Relaxed structures: P21/c Pd7Se2(001) on Fm-3m Cu(100)

2 cells of Pd7Se2(001) on 9 of Cu(100), with [110] along [011]; the film is strained by −0.2% and −3.8% in the plane and +3.2% along its normal. The learned potential PET-MAD placed the film on the substrate, for up to three pairs of terminations. DFT then relaxed up to 6 Å on each side of the interface, with the rest of the substrate held and the rest of the film rigid, and the same atoms of each slab alone.

The interface (63 Cu, 42 Pd and 12 Se atoms), relaxed in r2SCAN+rVV10:
117
Lattice="7.5718 0 0 0 7.5718 0 0 0 40.32" pbc="T T F"
Cu 0 2.523 7.199
Cu 2.524 2.523 7.199
Cu 5.048 2.523 7.199
Cu 0 5.047 7.199
Cu 2.524 5.047 7.199
Cu 5.048 5.047 7.199
Cu 0 7.57 7.199
Cu 2.524 7.57 7.199
Cu 5.048 7.57 7.199
Cu 1.261 1.261 8.917
Cu 3.785 1.261 8.917
Cu 6.309 1.261 8.917
Cu 1.261 3.784 8.917
Cu 3.785 3.784 8.917
Cu 6.309 3.784 8.917
Cu 1.261 6.308 8.917
Cu 3.785 6.308 8.917
Cu 6.309 6.308 8.917
Cu 0.001 0.001 10.695
Cu 2.525 0.001 10.695
Cu 5.048 0.001 10.695
Cu 0.001 2.525 10.695
Cu 2.525 2.525 10.695
Cu 5.048 2.525 10.695
Cu 0.001 5.049 10.695
Cu 2.525 5.049 10.695
Cu 5.048 5.049 10.695
Cu 1.262 1.262 12.449
Cu 3.786 1.262 12.449
Cu 6.31 1.262 12.449
Cu 1.262 3.786 12.449
Cu 3.786 3.786 12.449
Cu 6.31 3.786 12.449
Cu 1.262 6.31 12.449
Cu 3.786 6.31 12.449
Cu 6.31 6.31 12.449
Cu 2.552 0.001 14.218
Cu 5.034 -0.001 14.222
Cu 0 2.524 14.238
Cu 2.548 2.533 14.232
Cu 5.036 2.527 14.224
Cu 2.543 5.048 14.229
Cu 5.025 5.047 14.229
Cu 7.561 5.039 14.227
Cu 0.002 7.562 14.229
Cu 1.323 1.246 15.934
Cu 6.28 1.239 15.964
Cu 1.3 3.799 15.98
Cu 6.241 3.784 15.983
Cu 1.29 6.284 15.955
Cu 6.262 6.3 15.977
Cu 3.829 1.298 16.059
Cu 3.784 3.799 16.076
Cu 3.79 6.333 16.05
Cu 0.022 2.48 17.506
Cu 7.5 5.032 17.645
Cu 0.046 7.489 17.635
Cu 2.526 0.069 17.711
Cu 2.457 5.062 17.838
Cu 4.992 5.1 17.83
Cu 5.16 0.075 17.867
Cu 2.549 2.516 17.863
Cu 5.089 2.548 17.917
Pd 0.92 3.663 19.477
Pd 6.971 1.311 19.59
Pd 3.726 6.584 19.614
Pd 3.673 3.825 19.827
Pd 6.445 6.117 19.778
Se 1.274 7.163 19.924
Se 6.074 3.644 20.326
Pd 2.291 1.618 20.727
Pd 4.907 1.081 21.143
Pd 1.538 5.238 21.414
Pd 7.504 2.597 22.04
Pd 3.97 6.14 22.165
Pd 4.756 3.564 22.568
Pd 0.91 0.019 22.696
Se 2.307 3.262 22.694
Se 6.085 7.084 22.671
Pd 3.404 1.007 23.378
Pd 7.192 4.945 23.413
Pd 6.046 1.516 24.049
Pd 2.301 5.328 24.109
Pd 1.142 2.169 24.646
Pd 4.965 5.938 24.746
Se 6.003 3.723 25.222
Se 2.217 7.509 25.222
Pd 3.582 3.284 25.538
Pd 7.368 7.07 25.538
Pd 4.425 0.674 26.06
Pd 0.639 4.46 26.06
Pd 6.825 2.08 26.887
Pd 3.039 5.866 26.887
Pd 1.866 1.254 27.429
Pd 5.652 5.04 27.429
Se 2.297 3.676 27.727
Se 6.083 7.462 27.727
Pd 4.612 2.654 28.323
Pd 0.826 6.44 28.323
Pd 3.895 0.062 28.927
Pd 0.109 3.848 28.927
Pd 7.231 1.164 29.464
Pd 3.445 4.95 29.464
Pd 2.292 2.341 29.96
Pd 6.078 6.127 29.96
Se 5.654 3.625 30.403
Se 1.869 7.411 30.403
Pd 5.021 1.351 31.234
Pd 1.235 5.137 31.234
Pd 7.508 2.74 31.755
Pd 3.722 6.526 31.755
Pd 3.755 3.784 31.977
Pd 7.541 7.57 31.977
Pd 2.394 1.366 32.472
Pd 6.18 5.152 32.472
Se 1.685 3.604 33.188
Se 5.471 7.39 33.188

The strained slab of P21/c Pd7Se2(001) alone (42 Pd and 12 Se atoms), relaxed in r2SCAN+rVV10:
54
Lattice="7.5718 0 0 0 7.5718 0 0 0 26.88" pbc="T T F"
Se 5.849 3.166 6.543
Se 2.065 6.947 6.546
Pd 0.666 3.1 6.853
Pd 4.456 6.892 6.853
Pd 7.466 0.197 7.515
Pd 3.679 3.984 7.514
Pd 2.471 1.3 7.956
Pd 6.255 5.087 7.957
Pd 5.207 1.623 8.284
Pd 1.418 5.407 8.285
Pd 0.027 2.642 9.353
Pd 3.811 6.427 9.351
Se 2.356 3.309 9.533
Se 6.14 7.096 9.534
Pd 4.803 3.733 10.067
Pd 1.017 7.519 10.068
Pd 3.466 1.245 10.6
Pd 7.252 5.031 10.6
Pd 6.117 1.414 11.195
Pd 2.33 5.199 11.194
Pd 1.164 2.147 11.867
Pd 4.949 5.934 11.866
Se 5.998 3.678 12.36
Se 2.212 7.464 12.36
Pd 3.577 3.239 12.675
Pd 7.363 7.025 12.675
Pd 4.421 0.63 13.198
Pd 0.635 4.415 13.198
Pd 6.82 2.036 14.025
Pd 3.035 5.821 14.025
Pd 1.862 1.209 14.566
Pd 5.648 4.995 14.566
Se 2.292 3.631 14.865
Se 6.078 7.417 14.865
Pd 4.607 2.609 15.46
Pd 0.821 6.395 15.46
Pd 3.89 0.017 16.065
Pd 0.104 3.803 16.065
Pd 7.226 1.119 16.602
Pd 3.44 4.905 16.602
Pd 2.288 2.296 17.098
Pd 6.073 6.082 17.098
Se 5.65 3.58 17.541
Se 1.864 7.366 17.541
Pd 5.017 1.307 18.372
Pd 1.231 5.093 18.372
Pd 7.503 2.695 18.893
Pd 3.717 6.481 18.893
Pd 3.75 3.739 19.115
Pd 7.536 7.525 19.115
Pd 2.389 1.321 19.61
Pd 6.175 5.107 19.61
Se 1.68 3.559 20.326
Se 5.466 7.345 20.326

The interface (63 Cu, 42 Pd and 12 Se atoms), relaxed in r2SCAN+rVV10:
117
Lattice="7.5718 0 0 0 7.5718 0 0 0 40.32" pbc="T T F"
Cu 0 2.523 7.314
Cu 2.524 2.523 7.314
Cu 5.048 2.523 7.314
Cu 0 5.047 7.314
Cu 2.524 5.047 7.314
Cu 5.048 5.047 7.314
Cu 0 7.57 7.314
Cu 2.524 7.57 7.314
Cu 5.048 7.57 7.314
Cu 1.261 1.261 9.032
Cu 3.785 1.261 9.032
Cu 6.309 1.261 9.032
Cu 1.261 3.784 9.032
Cu 3.785 3.784 9.032
Cu 6.309 3.784 9.032
Cu 1.261 6.308 9.032
Cu 3.785 6.308 9.032
Cu 6.309 6.308 9.032
Cu 0.001 0.001 10.81
Cu 2.525 0.001 10.81
Cu 5.048 0.001 10.81
Cu 0.001 2.525 10.81
Cu 2.525 2.525 10.81
Cu 5.048 2.525 10.81
Cu 0.001 5.049 10.81
Cu 2.525 5.049 10.81
Cu 5.048 5.049 10.81
Cu 1.262 1.262 12.563
Cu 3.786 1.262 12.563
Cu 6.31 1.262 12.563
Cu 1.262 3.786 12.563
Cu 3.786 3.786 12.563
Cu 6.31 3.786 12.563
Cu 1.262 6.31 12.563
Cu 3.786 6.31 12.563
Cu 6.31 6.31 12.563
Cu 2.534 0.008 14.339
Cu 5.041 0.007 14.339
Cu 5.041 2.518 14.337
Cu 7.571 2.521 14.341
Cu 2.541 5.037 14.347
Cu 5.047 5.038 14.342
Cu 7.568 0.009 14.35
Cu 2.536 2.518 14.351
Cu 0.005 5.045 14.352
Cu 1.265 1.284 16.12
Cu 6.275 1.279 16.121
Cu 1.292 3.761 16.114
Cu 6.298 3.757 16.105
Cu 1.296 6.322 16.062
Cu 3.812 6.308 16.114
Cu 6.278 6.316 16.091
Cu 3.789 1.261 16.154
Cu 3.805 3.754 16.153
Cu 0.031 5.085 17.703
Cu 7.529 0.001 17.772
Cu 2.59 5.053 17.847
Cu 2.52 7.549 17.83
Cu 7.544 2.525 17.887
Cu 5.071 5.035 17.886
Cu 2.515 2.523 17.978
Cu 5.038 2.463 17.986
Cu 5.063 7.55 17.966
Pd 1.085 1.088 19.697
Pd 1.166 4.068 19.709
Pd 6.519 6.239 19.705
Pd 3.693 1.049 19.878
Pd 3.829 3.844 19.92
Se 6.321 3.695 20.035
Se 2.299 6.394 20.125
Pd 6.172 1.298 20.572
Pd 4.375 6.269 21.404
Pd 0.653 2.592 21.855
Se 2.919 3.21 22.248
Se 6.618 7.01 22.2
Pd 1.551 7.457 22.276
Pd 5.399 3.674 22.36
Pd 4.046 1.084 22.746
Pd 0.307 4.987 22.977
Pd 2.959 5.262 23.537
Pd 6.692 1.422 23.63
Pd 5.572 5.914 24.214
Pd 1.845 2.047 24.302
Se 6.645 3.667 24.727
Se 2.891 7.423 24.711
Pd 4.241 3.217 25.064
Pd 0.455 7.003 25.064
Pd 5.084 0.607 25.587
Pd 1.298 4.393 25.587
Pd 7.484 2.013 26.414
Pd 3.698 5.799 26.414
Pd 2.525 1.187 26.955
Pd 6.311 4.973 26.955
Se 2.956 3.609 27.254
Se 6.742 7.395 27.254
Pd 5.129 2.519 27.74
Pd 1.343 6.305 27.74
Pd 0.678 3.698 28.418
Pd 4.464 7.484 28.418
Pd 0.483 1.058 29.019
Pd 4.269 4.843 29.019
Pd 2.969 2.38 29.536
Pd 6.755 6.166 29.536
Se 6.328 3.692 30.049
Se 2.542 7.478 30.049
Pd 5.649 1.39 30.311
Pd 1.863 5.176 30.311
Pd 0.825 2.766 31.314
Pd 4.611 6.552 31.314
Pd 0.555 0.014 31.649
Pd 4.341 3.8 31.649
Pd 3.224 1.219 32.074
Pd 7.01 5.005 32.074
Pd 6.074 1.908 32.84
Pd 2.288 5.694 32.84
Se 2.405 3.307 33.084
Se 6.191 7.093 33.084

The strained slab of P21/c Pd7Se2(001) alone (42 Pd and 12 Se atoms), relaxed in r2SCAN+rVV10:
54
Lattice="7.5718 0 0 0 7.5718 0 0 0 26.88" pbc="T T F"
Se 6.746 2.982 6.588
Se 2.962 6.769 6.588
Pd 4.44 3.705 7.213
Pd 0.655 7.49 7.214
Pd 3.044 1.268 7.785
Pd 6.83 5.054 7.784
Pd 5.765 1.258 7.985
Pd 1.978 5.046 7.985
Pd 0.595 2.497 8.594
Pd 4.382 6.283 8.595
Se 2.928 3.205 9.274
Se 6.715 6.989 9.275
Pd 5.374 3.57 9.753
Pd 1.589 7.356 9.753
Pd 4.176 0.934 10.29
Pd 0.39 4.719 10.289
Pd 6.861 1.404 10.826
Pd 3.075 5.189 10.826
Pd 1.882 2.179 11.316
Pd 5.667 5.963 11.317
Se 6.651 3.597 12.002
Se 2.865 7.383 12.003
Pd 4.282 3.168 12.32
Pd 0.496 6.954 12.32
Pd 5.125 0.558 12.843
Pd 1.34 4.344 12.843
Pd 7.525 1.964 13.67
Pd 3.739 5.75 13.67
Pd 2.567 1.138 14.211
Pd 6.353 4.923 14.211
Se 2.997 3.56 14.51
Se 6.783 7.346 14.51
Pd 5.17 2.47 14.997
Pd 1.384 6.256 14.997
Pd 0.719 3.649 15.674
Pd 4.505 7.435 15.674
Pd 0.524 1.008 16.275
Pd 4.31 4.794 16.275
Pd 3.01 2.331 16.792
Pd 6.796 6.117 16.792
Se 6.369 3.642 17.305
Se 2.583 7.428 17.305
Pd 5.69 1.341 17.567
Pd 1.904 5.127 17.567
Pd 0.867 2.716 18.57
Pd 4.652 6.502 18.57
Pd 4.382 3.75 18.906
Pd 0.596 7.536 18.906
Pd 3.266 1.17 19.33
Pd 7.051 4.956 19.33
Pd 6.115 1.858 20.096
Pd 2.329 5.644 20.096
Se 2.446 3.258 20.341
Se 6.232 7.044 20.341
